Relaxed structures: Ir(001) on SnO2-ended BaSnO3(001) (cubic perovskite structure)

The metal film is strained to fit the substrate, and the learned potential PET-MAD placed it. DFT then relaxed the substrate's upper half and the film's two nearest planes, with the rest of the film rigid.

The substrate's slab alone (8 Ba, 24 O and 8 Sn atoms), relaxed in r2SCAN+rVV10:
40
Lattice="8.2366 0 0 0 8.2366 0 0 0 25.3261" pbc="T T F"
O 2.059 2.059 5.5
O 6.178 2.059 5.5
O 2.059 6.178 5.5
O 6.178 6.178 5.5
Ba 0 0 5.596
Ba 4.118 0 5.596
Ba 0 4.118 5.596
Ba 4.118 4.118 5.596
O 2.059 0 7.538
O 6.177 0 7.538
O 0 2.059 7.538
Sn 2.059 2.059 7.538
O 4.118 2.059 7.538
Sn 6.177 2.059 7.538
O 2.059 4.118 7.538
O 6.177 4.118 7.538
O 0 6.177 7.538
Sn 2.059 6.177 7.538
O 4.118 6.177 7.538
Sn 6.177 6.177 7.538
O 2.059 2.059 9.612
O 6.177 2.059 9.612
O 2.059 6.177 9.612
O 6.177 6.177 9.612
Ba 0 0 9.661
Ba 4.118 0 9.661
Ba 0 4.118 9.661
Ba 4.118 4.118 9.661
Sn 2.059 2.058 11.629
Sn 6.177 2.058 11.629
Sn 2.059 6.177 11.629
Sn 6.177 6.177 11.629
O 2.059 -0.001 11.653
O 6.177 -0.001 11.653
O -0.001 2.058 11.654
O 4.118 2.058 11.654
O 2.059 4.117 11.653
O 6.177 4.117 11.653
O -0.001 6.176 11.654
O 4.118 6.176 11.654

The strained film alone (36 Ir atoms), relaxed in r2SCAN+rVV10:
36
Lattice="8.2366 0 0 0 8.2366 0 0 0 25.3261" pbc="T T F"
Ir 1.404 1.211 13.994
Ir 4.15 1.211 13.994
Ir 6.895 1.211 13.994
Ir 1.404 3.957 13.994
Ir 4.15 3.957 13.994
Ir 6.895 3.957 13.994
Ir 1.404 6.702 13.994
Ir 4.15 6.702 13.994
Ir 6.895 6.702 13.994
Ir 0.032 2.584 15.784
Ir 2.778 2.584 15.784
Ir 5.523 2.584 15.784
Ir 0.032 5.33 15.784
Ir 2.778 5.33 15.784
Ir 5.523 5.33 15.784
Ir 0.032 8.075 15.784
Ir 2.778 8.075 15.784
Ir 5.523 8.075 15.784
Ir 1.405 1.212 17.698
Ir 4.151 1.212 17.698
Ir 6.897 1.212 17.698
Ir 1.405 3.958 17.698
Ir 4.151 3.958 17.698
Ir 6.897 3.958 17.698
Ir 1.405 6.703 17.698
Ir 4.151 6.703 17.698
Ir 6.897 6.703 17.698
Ir 0.033 2.585 19.615
Ir 2.778 2.585 19.615
Ir 5.524 2.585 19.615
Ir 0.033 5.331 19.615
Ir 2.778 5.331 19.615
Ir 5.524 5.331 19.615
Ir 0.033 8.076 19.615
Ir 2.778 8.076 19.615
Ir 5.524 8.076 19.615
